Relaxed point defects in Zn3BeO4 (I-42m)

Each is one defect in a periodic cell, named by the atoms that it adds and removes. Nearby atoms may have rearranged, and its site needn't be the most stable one. Unless it was free, the lattice is the bulk crystal's, which may come from another functional.

Sb in place of one O atom (Be10O39SbZn30, charge -1), loosely relaxed in r2SCAN:
80
Lattice="-4.3749 0 8.6165 -8.7497 4.3749 0 -6.5623 -6.5623 -4.3083" pbc="T T T"
Zn -15.259 -2.1 -4.122
O -7.922 -5.277 -3.41
O -9.764 -3.406 -3.408
Zn -6.761 -4.008 -2.443
Zn -12.794 -2.421 -2.449
Zn -10.844 -4.493 -2.174
Zn -8.879 -2.134 -2.2
Zn -11.031 -0.007 -2.177
Sb -14.309 -1.212 -1.062
O -11.74 -3.252 -0.957
O -7.637 -2.991 -0.957
O -5.578 -1.263 -0.973
O -10.022 -1.176 -0.965
O -7.522 1.135 -1.016
O -11.731 1.406 -0.99
O -9.923 -5.642 -0.906
Zn -8.673 -4.392 0.016
Zn -13.11 -4.311 0.016
Be -10.878 -2.199 0.009
Be -6.578 -2.129 0.011
Zn -4.345 -0.083 0.015
Zn -8.785 0.017 0.01
Be -6.571 2.059 -0.036
Be -10.83 2.301 0.035
Zn -12.856 0.289 0.165
Be -15.61 -2.474 0.311
O -7.504 2.993 0.875
O -9.915 -3.153 0.971
O -5.61 -2.995 1.043
O -11.751 -1.23 1.045
O -3.079 -1.199 1.027
O -7.522 -1.149 0.961
O -5.57 1.157 0.955
O -9.925 1.297 0.991
O -14.452 -3.302 1.115
O -16.426 -1.34 1.152
Zn -13.143 -2.166 2.025
Zn -10.926 -4.346 2.148
Zn -8.713 -2.155 2.132
Zn -15.293 0.001 2.06
Zn -4.351 -2.089 2.222
Zn -6.578 0.021 2.199
Zn -2.069 0.027 2.23
Zn -10.872 0.085 2.18
Zn -8.713 2.267 2.239
Zn -17.669 -2.277 2.303
O -12.224 -3.404 3.283
O -7.745 -3.39 3.274
O -14.068 -0.954 3.252
O -9.65 -0.908 3.311
O -12.219 0.926 3.324
O -9.75 -5.292 3.39
O -5.341 -0.914 3.395
O -7.771 0.996 3.398
O -9.883 3.225 3.513
Zn -15.269 -2.218 4.111
Zn -10.981 -2.109 4.12
Be -13.2 -4.375 4.231
Be -8.72 -4.329 4.225
Zn -6.557 -2.195 4.299
Be -13.176 -0.022 4.264
Be -8.721 -0.002 4.323
Be -4.375 0.01 4.356
Zn -11.095 2.049 4.443
O -9.686 -3.245 5.07
O -16.42 -0.947 5.067
O -12.213 -0.995 5.202
O -7.751 -0.952 5.274
O -9.763 0.849 5.284
O -14.099 0.937 5.262
O -5.324 0.991 5.283
O -12.257 3.367 5.337
Zn -8.736 -2.22 6.429
Zn -10.983 -0.135 6.447
Zn -6.51 -0.015 6.468
Zn -8.835 2.006 6.524
Zn -13.204 2.135 6.535
O -5.506 -1.123 7.729
O -7.544 1.156 7.653
O -10.014 3.057 7.662

Sb in place of one O atom (Be10O39SbZn30, charge +1, atomic moments summing to 1.4 μB), loosely relaxed in r2SCAN:
80
Lattice="-4.3749 0 8.6165 -8.7497 4.3749 0 -6.5623 -6.5623 -4.3083" pbc="T T T"
Zn -15.285 -2.147 -4.219
O -7.898 -5.327 -3.407
O -9.744 -3.416 -3.37
Zn -6.841 -3.999 -2.529
Zn -12.768 -2.502 -2.536
Zn -10.875 -4.474 -2.158
Zn -8.844 -2.138 -2.169
Zn -10.967 0.013 -2.165
Sb -14.247 -1.144 -1.111
O -11.843 -3.191 -0.964
O -7.568 -3.098 -0.966
O -5.585 -1.264 -0.971
O -10.011 -1.2 -0.959
O -7.518 1.157 -1.018
O -11.758 1.37 -0.993
O -9.943 -5.63 -0.925
Be -6.574 2.075 -0.059
Zn -13.106 -4.38 0.013
Zn -8.742 -4.381 0.011
Be -10.9 -2.179 0.019
Be -6.556 -2.148 0.015
Zn -4.359 -0.065 0.011
Zn -8.77 0.013 0.003
Be -10.845 2.278 0.012
Zn -12.819 0.318 0.243
Be -15.672 -2.546 0.334
O -7.526 -1.187 0.943
O -5.583 1.193 0.947
O -7.532 3.019 0.876
O -14.42 -3.229 1.032
O -9.948 -3.152 0.963
O -5.602 -3.027 1.045
O -16.355 -1.303 1.05
O -11.779 -1.228 1.047
O -3.105 -1.219 0.997
O -9.943 1.271 0.972
Zn -13.116 -2.171 2.095
Zn -8.717 -2.173 2.13
Zn -15.301 0.018 2.11
Zn -10.934 -4.35 2.16
Zn -4.354 -2.095 2.232
Zn -6.575 0.006 2.165
Zn -2.136 -0.004 2.195
Zn -10.851 0.061 2.194
Zn -8.736 2.211 2.201
Zn -17.631 -2.228 2.259
O -16.559 -3.455 3.344
O -12.199 -3.408 3.331
O -7.769 -3.406 3.308
O -14.08 -0.959 3.281
O -9.644 -0.934 3.329
O -12.203 0.92 3.322
O -9.734 -5.299 3.387
O -5.346 -0.912 3.387
O -7.774 0.985 3.371
O -9.842 3.27 3.459
Be -13.198 -4.386 4.244
Zn -15.251 -2.21 4.166
Zn -10.955 -2.098 4.163
Be -8.729 -4.341 4.254
Zn -6.562 -2.186 4.3
Be -13.16 -0.019 4.279
Be -8.716 0.001 4.318
Be -4.379 0.009 4.347
Zn -11.078 2.067 4.407
O -9.688 -3.307 5.157
O -16.461 -0.951 5.158
O -12.198 -0.994 5.23
O -14.092 0.945 5.248
O -7.758 -0.945 5.268
O -9.741 0.898 5.269
O -5.318 0.985 5.289
O -12.211 3.393 5.313
Zn -8.718 -2.184 6.44
Zn -10.957 -0.098 6.447
Zn -6.527 -0.012 6.464
Zn -13.176 2.148 6.497
Zn -8.813 2.051 6.511
O -7.547 1.182 7.646
O -5.53 -1.155 7.689

Sb in place of one O atom (Be10O39SbZn30, charge +3), loosely relaxed in r2SCAN:
80
Lattice="-4.3749 0 8.6165 -8.7497 4.3749 0 -6.5623 -6.5623 -4.3083" pbc="T T T"
O -7.839 -5.335 -3.336
O -9.766 -3.416 -3.346
Zn -6.636 -4.308 -2.263
Zn -12.929 -2.345 -2.311
Zn -10.954 -4.429 -2.166
Zn -8.851 -2.117 -2.221
O -11.797 1.339 -1.127
O -9.98 -5.65 -1.013
O -7.637 -3.062 -1.046
O -10.095 -1.165 -0.958
O -5.677 -1.219 -0.969
O -7.552 1.257 -0.994
O -11.915 -3.158 -0.912
Zn -8.72 -4.449 -0.154
Be -6.74 -2.089 -0.078
Sb -14.174 -0.463 -0.103
Be -10.921 2.328 -0.072
Zn -8.732 0.032 -0.047
Zn -4.45 -0.003 -0.016
Be -6.6 2.175 -0.026
Be -10.813 -2.384 0.075
Zn -11.623 -0.06 0.097
Be -15.627 -2.662 0.226
O -16.038 -1.215 0.811
O -9.834 -3.328 0.918
O -14.384 -3.233 0.94
O -5.859 -3.141 0.907
O -3.202 -1.251 0.891
O -7.612 -1.19 0.948
O -10.081 1.179 0.93
O -5.655 1.247 0.946
O -7.564 3.152 0.969
O -11.495 -1.506 1.288
Zn -10.96 -4.37 2.135
Zn -13.116 -2.211 2.138
Zn -8.802 -2.196 2.139
Zn -4.429 -2.209 2.056
Zn -2.235 -0.054 2.086
Zn -6.591 -0.013 2.131
Zn -8.771 2.128 2.119
Zn -17.614 -2.207 2.216
Zn -15.397 0.043 2.401
Zn -10.8 0.009 2.443
O -9.706 -5.293 3.338
O -12.206 -3.456 3.347
O -16.574 -3.406 3.309
O -14.101 -0.989 3.331
O -5.327 -0.969 3.277
O -7.822 0.939 3.326
O -12.241 0.951 3.258
O -9.783 3.326 3.322
O -7.838 -3.339 3.423
O -9.628 -1.027 3.47
Zn -15.311 -2.234 4.248
Zn -10.931 -6.488 4.338
Be -13.172 -4.379 4.31
Be -8.802 -4.325 4.313
Zn -11 -2.203 4.287
Zn -6.59 -2.06 4.313
Be -13.143 0.013 4.263
Be -4.38 -0.006 4.264
Zn -11.068 2.109 4.309
Zn -6.572 2.093 4.287
Be -8.726 -0.003 4.357
O -9.744 -3.383 5.244
O -16.568 -0.968 5.224
O -12.206 -0.926 5.227
O -5.319 0.94 5.243
O -14.053 1.04 5.17
O -9.755 0.976 5.246
O -12.144 3.442 5.242
O -7.777 -0.896 5.338
Zn -15.28 0.049 6.215
Zn -8.821 -2.136 6.431
Zn -10.979 0.007 6.435
Zn -13.153 2.225 6.444
Zn -6.538 0.053 6.497
Zn -8.789 2.084 6.513
O -5.545 -1.156 7.674
O -7.557 1.212 7.693

Sb in place of one O atom (Be10O39SbZn30, atomic moments summing to 0.7 μB), loosely relaxed in r2SCAN:
80
Lattice="-4.3749 0 8.6165 -8.7497 4.3749 0 -6.5623 -6.5623 -4.3083" pbc="T T T"
Zn -15.278 -2.126 -4.184
O -7.906 -5.294 -3.416
O -9.759 -3.406 -3.396
Zn -12.756 -2.536 -2.466
Zn -6.768 -4.027 -2.435
Zn -10.833 -4.504 -2.175
Zn -8.867 -2.131 -2.193
Zn -10.999 0.011 -2.161
Sb -14.255 -1.177 -1.126
O -11.749 -3.257 -0.95
O -7.624 -3.011 -0.959
O -5.585 -1.258 -0.966
O -10.02 -1.184 -0.959
O -7.519 1.148 -1.023
O -11.763 1.39 -0.993
O -9.916 -5.646 -0.914
Be -6.573 2.074 -0.063
Zn -13.103 -4.353 0.016
Zn -8.71 -4.366 -0.005
Be -10.882 -2.191 0.019
Be -6.579 -2.134 0.013
Zn -4.352 -0.076 0.014
Zn -8.774 0.014 0.004
Be -10.843 2.285 0.017
Zn -12.869 0.298 0.182
Be -15.613 -2.562 0.32
O -5.577 1.185 0.945
O -7.518 3.01 0.862
O -9.924 -3.151 0.979
O -5.612 -3.014 1.04
O -16.339 -1.315 1.041
O -11.773 -1.23 1.04
O -7.526 -1.164 0.963
O -3.092 -1.212 1.012
O -9.938 1.281 0.974
O -14.429 -3.29 1.097
Zn -13.13 -2.164 2.067
Zn -8.715 -2.162 2.147
Zn -15.299 0.014 2.092
Zn -10.931 -4.346 2.156
Zn -17.622 -2.221 2.241
Zn -4.357 -2.091 2.221
Zn -6.574 0.02 2.179
Zn -2.091 0.009 2.197
Zn -10.87 0.069 2.176
Zn -8.721 2.231 2.204
O -16.573 -3.46 3.339
O -12.213 -3.405 3.301
O -7.755 -3.408 3.303
O -14.089 -0.957 3.277
O -9.653 -0.912 3.319
O -12.218 0.924 3.317
O -9.731 -5.3 3.378
O -5.342 -0.911 3.389
O -7.772 0.994 3.381
O -9.851 3.244 3.477
Zn -10.978 -2.102 4.142
Be -13.195 -4.375 4.236
Zn -15.278 -2.2 4.161
Be -8.741 -4.329 4.252
Zn -6.565 -2.184 4.302
Be -13.174 -0.015 4.273
Be -8.724 0.006 4.318
Be -4.371 0.008 4.348
Zn -11.084 2.056 4.415
O -9.696 -3.261 5.098
O -16.485 -0.96 5.166
O -12.213 -0.986 5.211
O -7.759 -0.942 5.27
O -14.103 0.946 5.257
O -9.757 0.877 5.279
O -5.313 0.982 5.288
O -12.217 3.385 5.318
Zn -8.74 -2.194 6.428
Zn -10.975 -0.124 6.445
Zn -6.52 -0.012 6.465
Zn -8.829 2.018 6.534
Zn -13.179 2.149 6.504
O -5.52 -1.146 7.7
O -7.544 1.164 7.655

Sb in place of one O atom (Be10O39SbZn30, charge +2, atomic moments summing to 0.7 μB), loosely relaxed in r2SCAN:
80
Lattice="-4.3749 0 8.6165 -8.7497 4.3749 0 -6.5623 -6.5623 -4.3083" pbc="T T T"
Zn -6.534 -6.462 -4.229
O -7.867 -5.324 -3.327
O -9.786 -3.415 -3.349
Zn -6.656 -4.28 -2.286
Zn -12.935 -2.33 -2.311
Zn -10.966 -4.426 -2.155
Zn -8.847 -2.131 -2.229
O -11.627 1.441 -1.207
O -10.008 -5.648 -1.006
O -7.649 -3.084 -1.044
O -10.081 -1.174 -0.959
O -5.664 -1.246 -0.977
O -7.55 1.235 -0.99
O -11.929 -3.146 -0.904
Sb -14.009 -0.414 -0.267
Zn -8.714 -4.479 -0.113
Be -6.714 -2.141 -0.075
Be -10.866 2.362 -0.077
Zn -11.59 -0.011 0.046
Zn -8.719 0.016 -0.035
Zn -4.452 -0.023 -0.004
Be -6.604 2.161 -0.012
Be -10.818 -2.365 0.084
Be -15.616 -2.514 0.261
O -9.851 -3.327 0.917
O -5.831 -3.201 0.88
O -3.185 -1.257 0.9
O -7.593 -1.222 0.943
O -10.049 1.195 0.932
O -14.417 -3.225 0.994
O -16.339 -1.311 1.012
O -5.658 1.228 0.958
O -7.562 3.139 0.995
O -11.478 -1.482 1.295
Zn -4.444 -2.243 2.036
Zn -10.972 -4.374 2.137
Zn -13.12 -2.171 2.113
Zn -8.794 -2.222 2.138
Zn -6.604 -0.021 2.138
Zn -2.244 -0.049 2.119
Zn -17.644 -2.211 2.224
Zn -8.785 2.158 2.163
Zn -15.444 -0.044 2.276
Zn -10.796 0.016 2.429
O -16.602 -3.427 3.347
O -12.226 -3.45 3.339
O -14.106 -0.969 3.319
O -5.336 -0.987 3.263
O -7.821 0.949 3.335
O -12.216 0.966 3.265
O -9.735 -5.283 3.365
O -7.81 -3.373 3.392
O -9.772 3.371 3.359
O -9.616 -1.026 3.452
Zn -15.314 -2.232 4.217
Be -13.139 0.016 4.246
Be -13.19 -4.38 4.302
Be -8.792 -4.324 4.295
Zn -10.997 -2.202 4.261
Zn -6.584 -2.1 4.296
Be -4.403 -0.02 4.266
Zn -11.05 2.146 4.331
Zn -6.603 2.132 4.323
Be -8.722 -0.009 4.356
O -9.734 -3.364 5.226
O -16.563 -0.971 5.211
O -12.206 -0.941 5.216
O -5.342 0.949 5.235
O -14.032 1.03 5.167
O -9.757 0.96 5.247
O -12.199 3.42 5.248
O -7.762 -0.905 5.319
Zn -15.262 0.032 6.195
Zn -8.776 -2.163 6.44
Zn -10.977 -0.018 6.429
Zn -6.54 0.043 6.496
Zn -8.817 2.092 6.524
Zn -13.165 2.218 6.464
O -5.492 -1.095 7.696
O -7.574 1.2 7.693
